Relaxed crystal structures

ZrHg3 (Pm-3m), relaxed in r2SCAN:
{"group": "Pm-3m", "cell": {"a": 4.409}, "sites": [["Zr", "1a", 0, 0, 0], ["Hg", "3c", 0, 0.5, 0.5]]}

ZrZn (Pm-3m), relaxed in r2SCAN:
{"group": "Pm-3m", "cell": {"a": 3.323}, "sites": [["Zr", "1a", 0, 0, 0], ["Zn", "1b", 0.5, 0.5, 0.5]]}

ZrCu (Pm-3m), relaxed in r2SCAN:
{"group": "Pm-3m", "cell": {"a": 3.262}, "sites": [["Zr", "1a", 0, 0, 0], ["Cu", "1b", 0.5, 0.5, 0.5]]}

Zr3NbN4 (Pm-3m), relaxed in r2SCAN:
{"group": "Pm-3m", "cell": {"a": 4.543}, "sites": [["Nb", "1a", 0, 0, 0], ["Zr", "3c", 0, 0.5, 0.5], ["N", "1b", 0.5, 0.5, 0.5], ["N", "3d", 0.5, 0, 0]]}

ZrNb3C4 (Pm-3m), relaxed in r2SCAN:
{"group": "Pm-3m", "cell": {"a": 4.534}, "sites": [["Zr", "1a", 0, 0, 0], ["Nb", "3c", 0, 0.5, 0.5], ["C", "1b", 0.5, 0.5, 0.5], ["C", "3d", 0.5, 0, 0]]}

ZrRu3C (Pm-3m), relaxed in PBE:
{"group": "Pm-3m", "cell": {"a": 4.09}, "sites": [["Zr", "1a", 0, 0, 0], ["Ru", "3c", 0, 0.5, 0.5], ["C", "1b", 0.5, 0.5, 0.5]]}

Sc3ZrS4 (Pm-3m), relaxed in PBE:
{"group": "Pm-3m", "cell": {"a": 5.22}, "sites": [["Zr", "1a", 0, 0, 0], ["Sc", "3c", 0, 0.5, 0.5], ["S", "1b", 0.5, 0.5, 0.5], ["S", "3d", 0.5, 0, 0]]}

Zr3In (Pm-3m), relaxed in PBE:
{"group": "Pm-3m", "cell": {"a": 4.471}, "sites": [["In", "1a", 0, 0, 0], ["Zr", "3c", 0, 0.5, 0.5]]}

Zr3Sn (Pm-3m), relaxed in r2SCAN:
{"group": "Pm-3m", "cell": {"a": 4.468}, "sites": [["Sn", "1a", 0, 0, 0], ["Zr", "3c", 0, 0.5, 0.5]]}

Zr3Pb (Pm-3m), relaxed in r2SCAN:
{"group": "Pm-3m", "cell": {"a": 4.504}, "sites": [["Pb", "1a", 0, 0, 0], ["Zr", "3c", 0, 0.5, 0.5]]}

Zr3SnH (Pm-3m), relaxed in PBE:
{"group": "Pm-3m", "cell": {"a": 4.487}, "sites": [["Sn", "1a", 0, 0, 0], ["Zr", "3c", 0, 0.5, 0.5], ["H", "1b", 0.5, 0.5, 0.5]]}

Zr3InH (Pm-3m), relaxed in r2SCAN:
{"group": "Pm-3m", "cell": {"a": 4.482}, "sites": [["In", "1a", 0, 0, 0], ["Zr", "3c", 0, 0.5, 0.5], ["H", "1b", 0.5, 0.5, 0.5]]}

Zr3GaH (Pm-3m), relaxed in PBE:
{"group": "Pm-3m", "cell": {"a": 4.387}, "sites": [["Ga", "1a", 0, 0, 0], ["Zr", "3c", 0, 0.5, 0.5], ["H", "1b", 0.5, 0.5, 0.5]]}

Zr3PbH (Pm-3m), relaxed in r2SCAN:
{"group": "Pm-3m", "cell": {"a": 4.513}, "sites": [["Pb", "1a", 0, 0, 0], ["Zr", "3c", 0, 0.5, 0.5], ["H", "1b", 0.5, 0.5, 0.5]]}

Hf3ZrN4 (Pm-3m), relaxed in r2SCAN:
{"group": "Pm-3m", "cell": {"a": 4.541}, "sites": [["Zr", "1a", 0, 0, 0], ["Hf", "3c", 0, 0.5, 0.5], ["N", "1b", 0.5, 0.5, 0.5], ["N", "3d", 0.5, 0, 0]]}
